Relaxed structures from a DFT study of the aqueous cleavage of the Si-Si bond of Si(OH)-Si at a corner of a ten-atom cage cut from silicon and capped with H, as on a (111) face (a cluster model of silicon) by water; 3 further explicit waters

They can include metastable forms and fragments. Learned potentials proposed many of the starting structures.

The reactants' complex (24 H, 5 O and 10 Si atoms, singlet), relaxed in B3LYP-D4 in a continuum of water:
39
pbc="F F F"
O 0.146 0.815 2.354
Si -0.271 0.655 0.74
Si -0.242 2.743 -0.348
Si -0.928 2.507 -2.581
Si 0.542 1.056 -3.694
Si 0.537 -1.036 -2.631
Si -1.632 -1.93 -2.691
Si -3.113 -0.489 -1.577
Si -3.095 1.607 -2.634
Si -2.439 -0.241 0.66
Si 1.199 -0.797 -0.39
O 3.86 -0.968 2.742
O 2.669 1.461 2.805
O 1.891 -2.821 3.121
O -0.247 -1.354 3.986
H 1.093 1.093 2.541
H -1.147 3.692 0.36
H 1.135 3.312 -0.302
H -0.923 3.841 -3.25
H 1.918 1.626 -3.686
H 0.119 0.9 -5.114
H 1.477 -1.958 -3.333
H -1.646 -3.27 -2.04
H -2.072 -2.103 -4.104
H -4.492 -1.057 -1.614
H -3.545 1.458 -4.046
H -4.043 2.528 -1.946
H -2.46 -1.564 1.347
H -3.386 0.659 1.376
H 2.59 -0.267 -0.327
H 1.193 -2.137 0.262
H 4.5 -1.096 3.458
H 3.158 -1.653 2.896
H 3.021 1.976 2.063
H 3.15 0.592 2.773
H 1.084 -2.334 3.427
H 1.657 -3.161 2.244
H -0.156 -0.548 3.422
H -1.101 -1.738 3.734

The products' complex (24 H, 5 O and 10 Si atoms, singlet), relaxed in B3LYP-D4 in a continuum of water:
39
pbc="F F F"
O 0.216 -0.212 0.971
Si 1.837 -0.124 0.592
Si 2.089 -1.596 -1.224
Si 0.496 -1.007 -2.836
Si 0.815 1.215 -3.517
Si 0.749 2.664 -1.673
Si -1.372 2.592 -0.657
Si -2.635 0.627 -0.952
Si -1.622 -1.294 -1.856
Si -3.678 0.045 1.066
Si 2.354 2.069 -0.067
O -0.442 1.32 3.085
O 2.215 -3.064 2.685
O -0.395 -2.765 1.885
O 2.773 -0.535 1.891
H -0.082 0.363 1.727
H 3.47 -1.473 -1.769
H 1.881 -3.012 -0.807
H 0.595 -1.905 -4.024
H -0.253 1.6 -4.482
H 2.124 1.343 -4.216
H 0.991 4.06 -2.142
H -1.22 2.872 0.797
H -2.195 3.704 -1.214
H -3.722 0.999 -1.908
H -2.558 -1.814 -2.894
H -1.529 -2.344 -0.805
H -4.694 -1.019 0.835
H -4.366 1.219 1.67
H 3.726 2.131 -0.644
H 2.285 3.021 1.077
H 0.358 1.488 3.608
H -0.723 2.199 2.781
H 1.254 -3.072 2.447
H 2.241 -3.199 3.644
H -0.659 -3.311 1.128
H -0.292 -1.858 1.514
H 2.651 -1.459 2.242
H -2.686 -0.468 2.042

An intermediate (24 H, 5 O and 10 Si atoms, singlet), relaxed in B3LYP-D4 in a continuum of water:
39
pbc="F F F"
O -0.359 1.268 2.482
Si -0.506 0.18 1.173
Si -0.328 -2.096 1.699
Si 0.462 -3.426 -0.073
Si -0.324 -2.59 -2.117
Si 0.619 -0.484 -2.535
Si 2.959 -0.633 -2.47
Si 3.571 -1.275 -0.303
Si 2.807 -3.477 -0.075
Si 2.352 0.085 1.191
Si -0.189 1.072 -0.967
O -3.836 3.246 -1.501
O -2.281 0.304 1.148
O -3.428 2.542 0.965
O -1.478 3.742 2.119
H 0.535 1.368 2.839
H 0.576 -2.276 2.871
H -1.65 -2.67 2.114
H -0.075 -4.807 0.12
H -1.811 -2.484 -2.085
H 0.029 -3.532 -3.217
H 0.18 -0.027 -3.889
H 3.431 -1.592 -3.512
H 3.53 0.701 -2.818
H 5.066 -1.27 -0.201
H 3.294 -4.367 -1.169
H 3.268 -4.077 1.211
H 3.017 1.432 0.997
H 2.924 -0.322 2.535
H 0.756 2.222 -0.894
H -1.452 1.625 -1.553
H -3.858 4.21 -1.621
H -3.087 2.944 -2.042
H -1.008 2.899 2.342
H -2.738 -0.152 1.873
H -2.723 3.142 1.405
H -3.559 2.833 0
H -1.695 4.155 2.97
H -2.991 1.591 0.985

An intermediate (24 H, 5 O and 10 Si atoms, singlet), relaxed in B3LYP-D4 in a continuum of water:
39
pbc="F F F"
O 3.294 -0.182 -1.045
Si 1.843 -0.214 -0.2
Si 2.03 -1.54 1.745
Si 0.01 -2.479 2.492
Si -0.928 -3.635 0.679
Si -1.666 -2.077 -0.91
Si -3.347 -0.772 0.077
Si -2.632 0.467 1.937
Si -1.563 -1.001 3.429
Si -1.163 2.198 1.301
Si 0.164 -0.863 -1.743
O -0.692 3.305 -2.203
O 3.178 1.604 -3.226
O 1.703 1.393 0.208
O 1.827 3.149 -1.687
H 3.683 -1.033 -1.305
H 2.682 -0.731 2.812
H 2.942 -2.677 1.423
H 0.384 -3.468 3.549
H 0.081 -4.559 0.088
H -2.081 -4.46 1.138
H -2.255 -2.81 -2.072
H -3.906 0.144 -0.961
H -4.445 -1.716 0.441
H -3.903 0.85 2.641
H -0.873 -0.224 4.503
H -2.553 -1.878 4.124
H -2.073 2.876 0.277
H -1.409 3.142 2.463
H -0.303 0.342 -2.486
H 0.847 -1.746 -2.735
H -1.124 3.141 -1.341
H 4.046 1.946 -3.492
H 3.361 0.919 -2.543
H 0.792 1.662 0.633
H 1.827 2.514 -0.886
H -0.967 2.557 -2.759
H 0.841 3.221 -1.963
H 2.349 2.633 -2.405

A reactant or product on its own (18 H, 2 O and 10 Si atoms, singlet), relaxed in B3LYP-D4 in a continuum of water:
30
pbc="F F F"
O 0.129 -0.348 4.511
Si 0.004 -0.318 2.851
O -1.538 0.072 2.371
Si 1.559 1.331 2.205
Si 2.101 1.282 -0.081
Si 0.38 2.098 -1.453
Si -1.566 0.787 -1.403
Si -2.943 1.421 -3.195
Si -1.091 -1.503 -1.636
Si 0.75 -2.299 -0.41
Si 2.607 -0.907 -0.759
Si 0.35 -2.44 1.9
H -0.375 -1.014 5.005
H -1.845 0.988 2.458
H 1.026 2.674 2.571
H 2.815 1.113 2.977
H 3.302 2.147 -0.282
H 0.885 2.118 -2.855
H 0.038 3.499 -1.077
H -2.287 1.03 -0.126
H -2.219 1.197 -4.475
H -3.31 2.86 -3.11
H -4.196 0.619 -3.22
H -0.796 -1.744 -3.077
H -2.309 -2.292 -1.295
H 1.066 -3.669 -0.912
H 3.773 -1.427 0.009
H 2.975 -0.903 -2.203
H -0.827 -3.312 2.174
H 1.543 -3.064 2.537
